Relaxed point defects in Zr4MoC5 (R-3m)

Each is one defect in a periodic cell, named by the atoms that it adds and removes. Nearby atoms may have rearranged, and its site needn't be the most stable one. Unless it was free, the lattice is the bulk crystal's, which may come from another functional.

One interstitial S atom (C35Mo7SZr28), relaxed in r2SCAN with the lattice free:
71
Lattice="8.2647 2.858 -0.0098 9.896 11.4942 -0.0003 -16.5158 -19.138 13.4822" pbc="T T T"
Mo 4.634 2.721 0.003
Mo 6.519 6.274 0.145
Mo 8.039 8.81 0.107
Mo 13.247 11.617 0.07
S 6.558 3.862 1.074
C 1.609 0.909 1.212
C 4.907 0.959 1.328
C 3.248 3.773 1.328
C 8.108 6.757 1.271
C 9.805 9.466 1.342
C 13.184 9.611 1.297
Zr 1.602 -0.985 2.637
Zr 3.257 1.912 2.679
Zr 4.827 4.824 2.74
Zr 8.271 4.804 2.738
Zr 9.825 7.634 2.656
Zr 4.875 -0.941 2.779
Zr 6.546 1.837 2.756
C -1.7 -2.88 4.039
C 1.599 -2.899 4.023
C 3.235 -0.02 4.031
C 4.9 2.871 4.02
C 8.2 2.867 3.997
C 6.549 5.732 4.018
C 9.841 5.708 4.016
Zr -1.699 -4.802 5.434
Zr 1.603 -4.809 5.423
Zr -0.045 -1.934 5.427
Zr 3.241 -1.938 5.428
Zr 1.595 0.941 5.417
Zr 4.894 0.942 5.436
Zr 6.549 3.814 5.407
C -4.999 -6.72 6.78
C -1.698 -6.727 6.784
C -0.043 -3.85 6.771
C 1.596 -0.978 6.767
C 4.909 -0.99 6.769
C 3.247 1.903 6.768
C 6.556 1.89 6.776
Zr -4.992 -8.643 8.112
Zr -1.693 -8.646 8.114
Zr -3.347 -5.772 8.101
Zr -0.042 -5.764 8.124
Zr -1.691 -2.885 8.137
Zr 3.259 -0.022 8.099
Zr 1.597 -2.897 8.153
C -4.983 -10.571 9.506
C -8.297 -10.529 9.514
C -3.339 -7.709 9.52
C -1.666 -4.788 9.536
C 1.611 -4.825 9.539
C 3.233 -1.955 9.529
C -0.037 -1.945 9.548
Zr -8.285 -12.357 10.81
Zr -6.615 -9.652 10.785
Zr -4.939 -6.77 10.803
Zr -3.355 -3.903 10.787
Zr -3.344 -9.616 10.852
Zr -1.696 -6.713 10.87
Zr -0.081 -3.886 10.911
C -3.384 -5.777 12.169
C -11.696 -14.407 12.282
C -6.571 -11.55 12.253
C -4.961 -8.833 12.268
C -1.715 -8.519 12.26
C -0.004 -5.83 12.291
C -8.532 -13.892 12.389
C -7.983 -15.027 12.585
Mo -4.996 -10.905 13.387
Mo -6.42 -8.231 13.408
Mo -6.376 -13.452 13.462
